Relaxed point defects in Sr3Zr2O7 (I4/mmm)

Each is one defect in a periodic cell, named by the atoms that it adds and removes. Nearby atoms may have rearranged, and its site needn't be the most stable one. Unless it was free, the lattice is the bulk crystal's, which may come from another functional.

Sr in place of one O atom (O62Sr28Zr18, charge +4), loosely relaxed in r2SCAN:
108
Lattice="12.4151 0 0 0 12.4151 0 6.2075 6.2075 10.4788" pbc="T T T"
Sr 12.424 8.261 0.022
O 6.197 9.965 0
O 6.179 1.961 0.104
O 2.412 2.117 0.129
O 9.98 2.087 0.132
Sr 12.412 2.096 0.739
O 6.214 4.127 1.789
O 8.293 10.547 1.846
O 4.122 10.61 1.848
O 10.772 4.003 1.945
O 10.77 12.534 1.919
O 1.596 12.556 1.906
O 1.66 4.013 1.978
O 4.125 5.946 1.976
O 8.288 5.963 1.958
Zr 6.204 6.228 1.999
O 12.418 6.443 2.021
O 2.341 8.279 2.047
Zr 6.205 10.318 2.004
Zr 2.082 6.198 2.078
Zr 10.338 6.196 2.081
O 10.095 8.266 2.084
Zr 2.072 10.32 2.066
Zr 10.35 10.307 2.073
O 6.244 12.43 2.122
Zr 6.212 2.089 2.194
O 12.417 10.086 2.238
Zr 2.35 2.048 2.259
Zr 10.061 2.049 2.258
O 6.194 8.278 2.382
O 4.205 1.936 2.628
O 8.216 1.986 2.676
Sr 12.431 8.16 3.931
Sr 12.412 4.162 3.982
Sr 4.366 4.294 4.023
Sr 8.042 4.31 4.019
Sr 4.116 8.257 3.984
Sr 8.283 8.267 3.977
Sr 4.266 12.107 3.972
Sr 8.163 12.099 3.962
Sr 12.417 12.376 3.962
O 10.321 6.265 4.129
O 14.496 6.324 4.127
O 10.086 10.371 4.121
O 14.742 10.362 4.112
O 10.905 14.468 4.068
O 13.956 14.468 4.084
O 6.205 6.031 4.155
O 6.208 10.469 4.181
O 6.186 2.572 4.273
O 8.698 4.165 6.296
O 16.099 4.208 6.293
O 3.815 12.416 6.27
O 8.536 12.515 6.259
O 12.419 4.522 6.357
O 4.455 8.249 6.428
O 7.96 8.243 6.421
O 12.387 8.374 6.354
O 12.422 11.976 6.35
Sr 10.275 14.49 6.431
Sr 14.551 14.481 6.446
Sr 10.447 10.353 6.544
Sr 14.405 10.373 6.539
Sr 10.43 6.158 6.561
Sr 14.4 6.167 6.561
Sr 6.205 6.367 6.605
Sr 6.204 10.171 6.619
Sr 6.252 14.472 6.589
O 12.394 14.48 7.9
O 6.209 16.58 8.071
O 6.209 12.428 8.186
O 16.564 14.488 8.232
O 10.34 8.274 8.324
O 14.489 8.295 8.302
Zr 8.333 12.432 8.285
Zr 16.504 12.436 8.285
O 8.314 14.495 8.306
Zr 8.334 16.546 8.301
Zr 16.502 16.532 8.285
Zr 12.42 8.287 8.44
O 8.201 10.356 8.429
Zr 12.415 12.457 8.366
Zr 12.416 16.505 8.376
O 8.226 6.201 8.52
O 16.578 6.192 8.53
Zr 8.309 8.278 8.468
Zr 16.515 8.277 8.47
O 16.627 10.357 8.472
O 10.363 12.345 8.54
O 12.445 6.2 8.615
O 14.467 12.392 8.569
O 14.471 16.537 8.649
O 10.363 16.605 8.64
O 12.427 10.353 8.729
O 6.203 8.255 8.933
Sr 6.197 17.978 10.249
Sr 6.207 11.045 10.276
Sr 10.434 6.192 10.378
Sr 14.428 6.151 10.378
Sr 10.416 10.42 10.381
Sr 14.437 10.437 10.377
O 8.159 12.534 10.436
O 16.677 12.554 10.435
Sr 10.253 14.508 10.431
O 8.031 16.391 10.443
O 16.79 16.366 10.44
O 12.396 12.854 10.469
Sr 14.573 14.506 10.452

Zr in place of one O atom (O62Sr27Zr19, charge +6), loosely relaxed in r2SCAN:
108
Lattice="12.4151 0 0 0 12.4151 0 6.2075 6.2075 10.4788" pbc="T T T"
O 1.701 2.29 0.019
O 6.329 2.663 0.006
Sr 12.297 4.129 0.038
Sr 12.304 8.261 0.034
O 6.304 9.731 0.002
O 1.682 10.133 0.006
Sr 0.028 12.416 0.014
Sr 4.063 12.417 0.023
O 10.549 2.17 0.084
Sr 4.09 4.018 0.061
Sr 8.451 4.05 0.1
Sr 4.079 8.396 0.052
Sr 8.459 8.387 0.083
O 10.574 10.214 0.076
O 12.432 6.205 1.748
O 6.187 12.413 1.661
O 4.085 2.019 1.783
O 4.083 10.39 1.783
O 1.862 12.414 1.861
Zr 6.141 2.123 1.985
O 8.261 6.196 1.982
Zr 6.141 10.29 1.972
O 8.289 10.436 2.035
O 10.599 12.414 1.964
O 8.286 1.983 2.07
Zr 10.374 2.039 2.101
Zr 2.026 2.098 2.103
Zr 2.12 6.207 2.11
Zr 10.331 6.212 2.094
O 2.148 8.269 2.126
Zr 2.02 10.317 2.094
Zr 10.377 10.374 2.092
O 2.157 4.145 2.155
O 10.274 4.114 2.217
Zr 6.183 6.208 2.18
O 6.134 4.149 2.302
O 6.146 8.263 2.303
O 10.267 8.306 2.265
O 12.386 2.207 2.503
O 4.147 6.211 2.463
O 12.384 10.215 2.511
Sr 7.688 12.407 3.569
Sr 12.678 12.417 3.772
Sr 4.128 4.053 3.931
Sr 8.21 4.265 3.933
Sr 12.455 4.37 3.932
Sr 12.45 8.051 3.932
Sr 8.198 8.164 3.929
Sr 4.125 8.375 3.921
O 6.061 10.518 4.05
Sr 4.091 12.407 3.96
O 10.544 6.191 4.149
O 14.16 6.218 4.131
O 6.044 14.294 4.059
O 6.546 6.204 4.226
O 14.671 10.555 4.171
O 14.667 14.255 4.178
O 10.181 10.834 4.428
O 10.196 14.005 4.429
Zr 9.778 12.419 5.51
O 7.931 12.412 6.151
O 3.855 4.227 6.343
O 3.918 8.233 6.343
O 8.578 4.334 6.371
O 12.424 4.342 6.448
O 8.55 8.09 6.375
O 12.4 8.062 6.442
O 4.534 12.383 6.373
Sr 14.477 6.211 6.536
Sr 6.171 10.471 6.496
Sr 6.165 14.33 6.502
Sr 6.386 6.221 6.596
Sr 10.372 6.209 6.602
Sr 14.594 10.136 6.594
Sr 14.574 14.71 6.592
Sr 10.498 9.679 6.664
Sr 10.501 15.152 6.668
O 10.689 12.413 7.235
O 14.419 12.421 7.96
O 6.248 8.531 8.137
O 12.452 10.385 8.077
O 12.444 14.441 8.083
O 6.248 16.333 8.075
O 8.648 10.41 8.267
O 8.629 14.419 8.267
Zr 16.631 8.259 8.369
Zr 16.502 12.414 8.365
O 16.481 14.485 8.406
Zr 8.255 16.546 8.444
Zr 16.632 16.577 8.355
Zr 8.261 8.29 8.457
O 16.445 10.349 8.481
Zr 8.285 12.41 8.49
Zr 12.466 12.414 8.467
O 8.107 6.211 8.643
O 16.871 6.21 8.573
O 14.555 8.128 8.598
Zr 12.503 8.228 8.553
Zr 12.502 16.605 8.559
O 14.557 16.68 8.645
O 10.373 8.165 8.7
O 6.312 12.404 8.671
O 10.37 16.666 8.695
O 12.472 6.207 8.936
O 8.798 12.411 10.42
O 12.165 12.404 10.416
Sr 14.607 6.219 10.47
O 16.38 12.464 10.45

Zr in place of one Sr atom (O63Sr26Zr19, charge +2), loosely relaxed in r2SCAN:
108
Lattice="12.4151 0 0 0 12.4151 0 6.2075 6.2075 10.4788" pbc="T T T"
Sr 4.097 4.085 0.007
Sr 8.324 4.102 0.01
Sr 4.081 8.322 0.005
Sr 8.315 8.322 0.007
O 1.838 1.811 0.082
O 10.583 1.834 0.076
O 1.829 10.6 0.086
O 10.594 10.577 0.082
O 12.417 6.214 1.602
O 6.202 12.414 1.602
O 1.936 4.114 1.836
O 10.482 4.119 1.846
O 1.938 8.298 1.834
O 8.295 10.478 1.821
O 4.116 1.935 1.867
O 8.301 1.937 1.862
O 10.473 8.303 1.886
O 4.111 10.477 1.874
Zr 6.212 2.058 1.982
Zr 2.062 6.204 1.972
Zr 10.358 6.207 1.985
Zr 6.208 10.354 1.975
Zr 2.095 2.094 2.162
Zr 10.322 2.097 2.158
O 6.207 4.134 2.238
O 4.138 6.209 2.24
Zr 6.21 6.206 2.172
O 8.282 6.199 2.235
O 6.216 8.279 2.24
Zr 2.091 10.318 2.166
Zr 10.315 10.325 2.162
O 12.418 1.885 2.634
O 10.526 12.42 2.632
O 12.409 10.523 2.659
O 1.896 12.412 2.676
Zr 12.408 12.417 3.607
Sr 4.164 4.17 3.948
Sr 12.426 4.253 3.933
Sr 12.444 8.14 3.928
Sr 4.169 8.245 3.949
Sr 4.289 12.412 3.925
Sr 8.165 12.395 3.935
Sr 8.252 4.161 3.953
O 14.255 6.211 4.048
Sr 8.249 8.249 3.952
O 6.216 10.582 4.05
O 10.58 6.201 4.057
O 6.204 14.251 4.055
O 6.217 6.202 4.232
O 14.804 9.951 4.154
O 9.928 10.06 4.152
O 10.017 14.848 4.152
O 14.805 14.87 4.153
O 12.408 12.417 5.534
O 8.324 4.037 6.35
O 4.064 4.09 6.35
O 4.093 8.343 6.348
O 8.354 8.344 6.349
O 12.427 4.453 6.364
O 12.406 7.964 6.361
O 4.453 12.41 6.358
O 7.969 12.426 6.367
Sr 10.44 6.209 6.534
Sr 14.399 6.204 6.532
Sr 10.28 10.285 6.503
Sr 14.551 10.28 6.502
Sr 6.21 10.433 6.532
Sr 6.219 14.4 6.532
Sr 10.278 14.543 6.505
Sr 14.542 14.556 6.503
Sr 6.2 6.21 6.603
O 12.418 10.381 7.978
O 10.381 12.413 7.982
O 14.45 12.416 7.978
O 12.415 14.449 7.98
O 8.278 6.204 8.317
O 16.546 6.209 8.335
O 6.211 8.272 8.335
Zr 12.415 12.415 8.347
O 6.205 16.559 8.334
Zr 8.271 8.266 8.392
Zr 12.415 8.301 8.42
Zr 16.563 8.271 8.394
Zr 8.3 12.415 8.423
Zr 16.53 12.418 8.417
Zr 12.412 16.529 8.42
Zr 8.266 16.56 8.393
Zr 16.559 16.563 8.396
O 10.342 8.29 8.579
O 14.489 8.292 8.553
O 8.281 10.34 8.565
O 16.542 10.344 8.57
O 8.284 14.488 8.591
O 16.544 14.491 8.555
O 10.339 16.547 8.555
O 14.486 16.54 8.583
O 12.418 6.208 8.764
O 6.208 12.416 8.766
Sr 6.199 6.21 10.261
Sr 10.295 6.206 10.416
Sr 14.535 6.214 10.417
O 12.423 8.8 10.437
Sr 6.201 10.297 10.416
O 8.818 12.404 10.435
O 12.42 12.412 10.367
O 16.036 12.43 10.436
Sr 6.199 14.535 10.417
O 12.395 16.019 10.434
